Relaxed structures: Hg0.6875Cd0.3125Te/CdS0.0625Te0.9375 on CdTe(001)

Each layer is strained to the substrate's lattice, and an alloy is one quasirandom cell.

A superlattice of the two layers (Cd30Hg18S2Te46), relaxed in r2SCAN:
96
Lattice="9.232 0 0 0 9.232 0 0 0 38.8998" pbc="T T T"
Hg -0.001 0 0.829
Cd 4.613 0 0.835
Hg 0.035 4.616 0.769
Hg 4.581 4.616 0.773
Te 6.926 4.615 2.381
Te 2.308 0 2.469
Te 6.923 0 2.455
Te 2.307 4.615 2.455
Hg 2.308 2.308 4.097
Hg 6.925 2.326 4.071
Hg 2.308 6.922 4.095
Hg 6.925 6.905 4.068
Te 4.624 2.312 5.727
Te 9.225 2.313 5.725
Te 4.624 6.914 5.726
Te 9.225 6.918 5.722
Hg 9.229 -0.001 7.36
Hg 0.001 4.616 7.369
Cd 4.619 4.613 7.366
Hg 4.62 9.229 7.363
Te 6.925 -0.001 9.014
Te 2.315 4.62 9.005
Te 6.918 4.617 9.008
Te 2.307 9.226 9.009
Cd 6.923 2.313 10.638
Cd 6.922 6.919 10.643
Hg 2.31 2.31 10.65
Cd 2.309 6.916 10.654
Te 4.628 2.312 12.288
Te 9.223 2.318 12.28
Te 4.622 6.92 12.284
Te 9.226 6.914 12.277
Hg 9.229 0.001 13.908
Hg 4.636 4.615 13.947
Hg 9.213 4.616 13.943
Cd 4.618 9.23 13.913
Te 2.309 0 15.53
Te 6.922 0.001 15.549
Te 2.307 4.617 15.552
Te 6.926 4.617 15.63
Hg 2.307 2.305 17.176
Hg 6.925 2.272 17.238
Hg 2.307 6.928 17.176
Hg 6.925 6.962 17.239
Te 0.031 2.265 18.852
Te 4.584 2.264 18.852
Te 0.032 6.969 18.852
Te 4.584 6.969 18.853
Cd 0.016 4.617 20.399
Cd 4.599 4.617 20.4
Cd 0.171 0.001 20.55
Cd 4.445 0.001 20.551
S 2.308 0.001 22.026
Te 6.924 0.001 21.978
Te 2.308 4.617 22.039
Te 6.924 4.616 22.004
Cd 2.308 2.15 23.487
Cd 2.308 7.083 23.487
Cd 6.924 2.295 23.614
Cd 6.924 6.939 23.613
Te 0.033 2.286 25.182
Te 4.583 2.286 25.182
Te 0.033 6.947 25.182
Te 4.583 6.947 25.182
Cd 4.619 0.001 26.836
Cd 9.228 0 26.837
Cd 0.011 4.616 26.798
Cd 4.605 4.617 26.798
Te 2.308 4.616 28.444
Te 2.308 0 28.454
Te 6.924 0 28.461
Te 6.924 4.616 28.454
Cd 2.307 2.313 30.07
Cd 6.924 2.297 30.109
Cd 2.308 6.92 30.07
Cd 6.924 6.936 30.109
Te 0.022 2.275 31.724
Te 4.594 2.275 31.723
Te 0.022 6.957 31.724
Te 4.594 6.957 31.723
Cd 0.012 4.616 33.293
Cd 4.603 4.616 33.292
Cd 0.159 0 33.42
Cd 4.458 0 33.418
S 2.309 0 34.878
Te 6.924 0 34.867
Te 2.308 4.616 34.925
Te 6.923 4.616 34.903
Cd 2.31 2.139 36.353
Cd 2.31 7.093 36.353
Cd 6.92 2.292 36.507
Cd 6.92 6.94 36.507
Te 0.042 2.279 38.054
Te 4.572 2.271 38.063
Te 0.042 6.953 38.055
Te 4.572 6.961 38.063
